Relaxed structures: I-42m Cu2HgGeS4(110) on F-43m CdTe(110)

3 cells of Cu2HgGeS4(110) on 4 of CdTe(110), with [1-11] along [001]; the film is strained by +2.1% and −2.9% in the plane and −0.1% along its normal. The learned potential PET-MAD placed the film on the substrate, for up to three pairs of terminations. DFT then relaxed up to 6 Å on each side of the interface, with the rest of the substrate held and the rest of the film rigid, and the same atoms of each slab alone.

The interface (40 Cd, 36 Cu, 18 Ge, 18 Hg, 72 S and 40 Te atoms), relaxed in r2SCAN+rVV10:
224
Lattice="0 6.5269 0 -18.4609 0 0 0 0 60.48" pbc="T T F"
Te -13.848 5.041 7.326
Te -9.233 5.041 7.326
Te -4.618 5.041 7.326
Te -0.002 5.041 7.326
Cd -16.157 3.733 8.132
Cd -11.542 3.733 8.132
Cd -6.927 3.733 8.132
Cd -2.311 3.733 8.132
Cd -13.847 6.459 9.745
Cd -9.231 6.459 9.745
Cd -4.616 6.459 9.745
Cd -0.001 6.459 9.745
Te -16.156 1.579 9.874
Te -11.541 1.579 9.874
Te -6.926 1.579 9.874
Te -2.31 1.579 9.874
Cd -16.153 3.264 12.136
Cd -11.538 3.264 12.136
Cd -6.923 3.264 12.136
Cd -2.308 3.264 12.136
Te -13.846 4.895 12.136
Te -9.23 4.895 12.136
Te -4.615 4.895 12.136
Te 0 4.895 12.136
Cd -13.846 0 14.444
Cd -9.23 0 14.444
Cd -4.615 0 14.444
Cd 0 0 14.444
Te -16.153 1.632 14.444
Te -11.538 1.632 14.444
Te -6.923 1.632 14.444
Te -2.308 1.632 14.444
Cd -16.153 3.264 16.751
Cd -11.538 3.264 16.751
Cd -6.923 3.264 16.751
Cd -2.308 3.264 16.751
Te -13.846 4.895 16.751
Te -9.23 4.895 16.751
Te -4.615 4.895 16.751
Te 0 4.895 16.751
Cd -13.846 0 19.059
Cd -9.23 0 19.059
Cd -4.615 0 19.059
Cd 0 0 19.059
Te -16.153 1.632 19.059
Te -11.538 1.632 19.059
Te -6.923 1.632 19.059
Te -2.308 1.632 19.059
Cd -16.153 3.264 21.366
Cd -11.538 3.264 21.366
Cd -6.923 3.264 21.366
Cd -2.308 3.264 21.366
Te -13.846 4.895 21.366
Te -9.23 4.895 21.366
Te -4.615 4.895 21.366
Te 0 4.895 21.366
Cd -13.846 0 23.674
Cd -9.23 0 23.674
Cd -4.615 0 23.674
Cd 0 0 23.674
Te -16.153 1.632 23.674
Te -11.538 1.632 23.674
Te -6.923 1.632 23.674
Te -2.308 1.632 23.674
Cd -11.478 3.443 25.835
Cd -16.189 3.453 25.794
Te -4.704 4.67 25.854
Te -9.064 4.838 25.941
Te -0.087 4.942 26.023
Te -13.826 5.01 26
Cd -2.347 3.119 26.106
Cd -6.914 2.947 26.231
Cd -13.983 0.625 27.77
Cd -18.205 0.452 27.972
Cd -9.425 0.022 28.112
Te -11.522 1.86 28.115
Te -2.419 1.276 28.239
Te -16.095 2.256 28.292
Cd -4.566 5.892 28.332
Te -6.89 1.306 28.655
Cu -4.528 1.641 29.948
S -4.052 3.877 29.931
S -10.233 5.165 30.076
Cu -10.838 3.067 30.18
S -17.321 6.379 30.386
Cu -18.298 4.556 31.19
Hg -1.892 5.985 31.227
Hg -7.561 2.166 31.355
S -13.167 0.234 31.59
S -0.932 2.591 31.659
S -7.14 4.679 31.687
S -4.209 0.296 31.784
S -16.371 3.625 31.845
Ge -4.949 4.638 31.786
Ge -10.926 6.368 31.777
Ge -17.395 1.583 31.872
S -10.173 1.937 31.922
Hg -14.06 4.58 32.037
S -4.045 3.323 33.413
S -10.197 5.203 33.549
S -16.38 0.612 33.601
Cu -14.083 0.867 33.616
Cu -17.202 4.975 33.615
Cu -11.011 3.091 33.688
Cu -1.755 3.116 33.697
Cu -7.896 5.364 33.707
S -7.114 0.995 33.793
Cu -4.847 1.164 33.79
S -13.273 3.016 33.878
S -1.004 5.298 33.854
S -3.986 0.087 35.626
Hg -17.115 2.034 35.626
Ge -7.908 2.068 35.625
S -1.193 2.062 35.626
S -10.139 2.263 35.626
Ge -14.061 4.244 35.625
S -7.347 4.237 35.626
Hg -4.808 4.21 35.626
S -16.293 4.438 35.626
S -13.501 6.413 35.626
Hg -10.961 6.385 35.626
Ge -1.754 6.419 35.625
S -7.084 0.903 37.367
S -13.238 3.079 37.367
S -0.93 5.255 37.367
Cu -14.046 0.959 37.565
Cu -4.817 0.958 37.566
Cu -10.971 3.134 37.566
Cu -1.739 3.135 37.565
Cu -17.125 5.309 37.566
Cu -7.893 5.311 37.565
S -16.314 0.904 37.765
S -4.007 3.079 37.765
S -10.161 5.255 37.765
S -13.216 0.087 39.505
Hg -7.885 2.034 39.505
Ge -17.138 2.068 39.505
S -10.424 2.062 39.505
S -0.909 2.263 39.505
S -16.577 4.237 39.505
Hg -14.038 4.21 39.505
Ge -4.831 4.244 39.505
S -7.062 4.438 39.505
Ge -10.985 6.419 39.505
S -4.27 6.413 39.505
Hg -1.731 6.385 39.505
S -16.314 0.903 41.247
S -4.007 3.079 41.247
S -10.161 5.255 41.247
Cu -14.048 0.958 41.445
Cu -4.816 0.959 41.445
Cu -10.97 3.135 41.445
Cu -1.741 3.134 41.445
Cu -17.123 5.311 41.445
Cu -7.894 5.309 41.445
S -7.084 0.904 41.644
S -13.237 3.079 41.644
S -0.93 5.255 41.644
S -3.986 0.087 43.385
Hg -17.115 2.034 43.385
Ge -7.908 2.068 43.385
S -1.193 2.062 43.385
S -10.139 2.263 43.385
Ge -14.061 4.244 43.385
S -7.347 4.237 43.385
Hg -4.808 4.21 43.385
S -16.293 4.438 43.385
S -13.501 6.413 43.385
Hg -10.961 6.385 43.385
Ge -1.754 6.419 43.385
S -7.084 0.903 45.126
S -13.238 3.079 45.126
S -0.93 5.255 45.126
Cu -14.046 0.959 45.325
Cu -4.817 0.958 45.325
Cu -10.971 3.134 45.325
Cu -1.739 3.135 45.325
Cu -17.125 5.309 45.325
Cu -7.893 5.311 45.325
S -16.314 0.904 45.524
S -4.007 3.079 45.524
S -10.161 5.255 45.524
S -13.216 0.087 47.265
Hg -7.885 2.034 47.265
Ge -17.138 2.068 47.265
S -10.424 2.062 47.265
S -0.909 2.263 47.265
S -16.577 4.237 47.265
Hg -14.038 4.21 47.265
Ge -4.831 4.244 47.265
S -7.062 4.438 47.265
Ge -10.985 6.419 47.265
S -4.27 6.413 47.265
Hg -1.731 6.385 47.265
S -16.321 0.856 48.98
S -4.013 3.031 48.98
S -10.167 5.207 48.98
Cu -14.065 1.037 49.15
Cu -1.758 3.212 49.15
Cu -7.912 5.388 49.15
Cu -4.804 0.879 49.277
Cu -10.957 3.055 49.277
Cu -17.111 5.231 49.277
S -7.105 0.967 49.446
S -13.259 3.143 49.446
S -0.952 5.319 49.446
Hg -10.947 0.271 50.722
Hg -17.1 2.446 50.722
Hg -4.793 4.622 50.722
S -1.12 2.033 51.018
S -7.274 4.209 51.018
S -13.427 6.385 51.018
S -3.973 0.279 51.312
Ge -7.919 2.041 51.302
S -10.126 2.455 51.312
Ge -14.072 4.216 51.302
S -16.28 4.63 51.312
Ge -1.765 6.392 51.302
Cu -13.637 1.459 52.389
Cu -1.33 3.634 52.389
Cu -7.484 5.81 52.389
S -7.247 1.221 53.184
S -13.4 3.396 53.184
S -1.093 5.572 53.184

The strained slab of I-42m Cu2HgGeS4(110) alone (36 Cu, 18 Ge, 18 Hg and 72 S atoms), relaxed in r2SCAN+rVV10:
144
Lattice="0 6.5269 0 -18.4609 0 0 0 0 38.4" pbc="T T F"
S -16.461 1.22 7.466
S -4.153 3.397 7.467
S -10.308 5.572 7.467
Cu -4.383 1.456 8.264
Cu -10.537 3.632 8.264
Cu -16.69 5.807 8.263
S -13.183 0.283 9.341
Ge -17.124 2.039 9.345
S -0.875 2.459 9.341
Ge -4.817 4.215 9.346
S -7.029 4.634 9.341
Ge -10.972 6.39 9.347
S -10.314 2.026 9.619
S -16.467 4.202 9.619
S -4.159 6.378 9.619
Hg -1.687 0.266 9.907
Hg -7.841 2.442 9.908
Hg -13.994 4.617 9.907
S -16.319 0.977 11.206
S -4.011 3.153 11.207
S -10.165 5.328 11.206
Cu -14.014 0.898 11.37
Cu -1.707 3.074 11.371
Cu -7.86 5.25 11.371
Cu -4.796 1.031 11.472
Cu -10.95 3.207 11.472
Cu -17.103 5.382 11.471
S -7.059 0.869 11.662
S -13.213 3.044 11.662
S -0.905 5.22 11.662
S -3.965 0.099 13.382
Hg -17.094 2.046 13.382
Ge -7.887 2.08 13.381
S -1.172 2.074 13.381
S -10.118 2.275 13.382
S -7.326 4.249 13.381
Hg -4.787 4.222 13.382
Ge -14.041 4.256 13.381
S -16.272 4.45 13.382
S -13.48 6.425 13.381
Hg -10.941 6.397 13.382
Ge -1.733 6.431 13.381
S -7.063 0.915 15.123
S -13.217 3.091 15.123
S -0.909 5.267 15.123
Cu -14.026 0.971 15.321
Cu -4.797 0.97 15.322
Cu -10.95 3.146 15.322
Cu -1.718 3.147 15.321
Cu -17.104 5.321 15.322
Cu -7.872 5.323 15.321
S -16.293 0.916 15.521
S -3.986 3.091 15.521
S -10.14 5.267 15.521
S -13.195 0.099 17.261
Hg -7.864 2.046 17.261
Ge -17.117 2.08 17.261
S -10.403 2.074 17.261
S -0.888 2.275 17.261
S -16.556 4.249 17.261
Hg -14.018 4.222 17.261
Ge -4.81 4.256 17.261
S -7.042 4.45 17.261
Ge -10.964 6.431 17.261
S -4.249 6.425 17.261
Hg -1.71 6.397 17.261
S -16.294 0.915 19.003
S -3.986 3.091 19.003
S -10.14 5.267 19.003
Cu -14.027 0.97 19.201
Cu -4.795 0.971 19.201
Cu -10.949 3.147 19.201
Cu -1.72 3.146 19.201
Cu -17.102 5.323 19.201
Cu -7.873 5.321 19.201
S -7.063 0.916 19.4
S -13.217 3.091 19.4
S -0.909 5.267 19.4
S -3.965 0.099 21.141
Hg -17.094 2.046 21.141
Ge -7.887 2.08 21.141
S -1.172 2.074 21.141
S -10.118 2.275 21.141
S -7.326 4.249 21.141
Hg -4.787 4.222 21.141
Ge -14.041 4.256 21.141
S -16.272 4.45 21.141
S -13.48 6.425 21.141
Hg -10.941 6.397 21.141
Ge -1.733 6.431 21.141
S -7.063 0.915 22.882
S -13.217 3.091 22.882
S -0.909 5.267 22.882
Cu -14.026 0.971 23.081
Cu -4.797 0.97 23.081
Cu -10.95 3.146 23.081
Cu -1.718 3.147 23.081
Cu -17.104 5.321 23.081
Cu -7.872 5.323 23.081
S -16.293 0.916 23.28
S -3.986 3.091 23.28
S -10.14 5.267 23.28
S -13.195 0.099 25.021
Hg -7.864 2.046 25.021
Ge -17.117 2.08 25.021
S -10.403 2.074 25.021
S -0.888 2.275 25.021
S -16.556 4.249 25.021
Hg -14.018 4.222 25.021
Ge -4.81 4.256 25.021
S -7.042 4.45 25.021
Ge -10.964 6.431 25.021
S -4.249 6.425 25.021
Hg -1.71 6.397 25.021
S -16.3 0.868 26.736
S -3.993 3.043 26.736
S -10.146 5.219 26.736
Cu -14.044 1.049 26.906
Cu -1.737 3.224 26.906
Cu -7.891 5.4 26.906
Cu -4.783 0.891 27.033
Cu -10.936 3.067 27.033
Cu -17.09 5.242 27.033
S -7.084 0.979 27.202
S -13.238 3.155 27.202
S -0.931 5.331 27.202
Hg -10.926 0.282 28.478
Hg -17.08 2.458 28.478
Hg -4.772 4.634 28.478
S -1.099 2.045 28.774
S -7.253 4.221 28.774
S -13.406 6.397 28.774
S -3.952 0.291 29.068
Ge -7.898 2.053 29.058
S -10.105 2.467 29.068
Ge -14.052 4.228 29.058
S -16.259 4.643 29.068
Ge -1.744 6.404 29.058
Cu -13.616 1.471 30.145
Cu -1.309 3.646 30.145
Cu -7.463 5.822 30.145
S -7.226 1.233 30.94
S -13.38 3.408 30.94
S -1.073 5.584 30.94
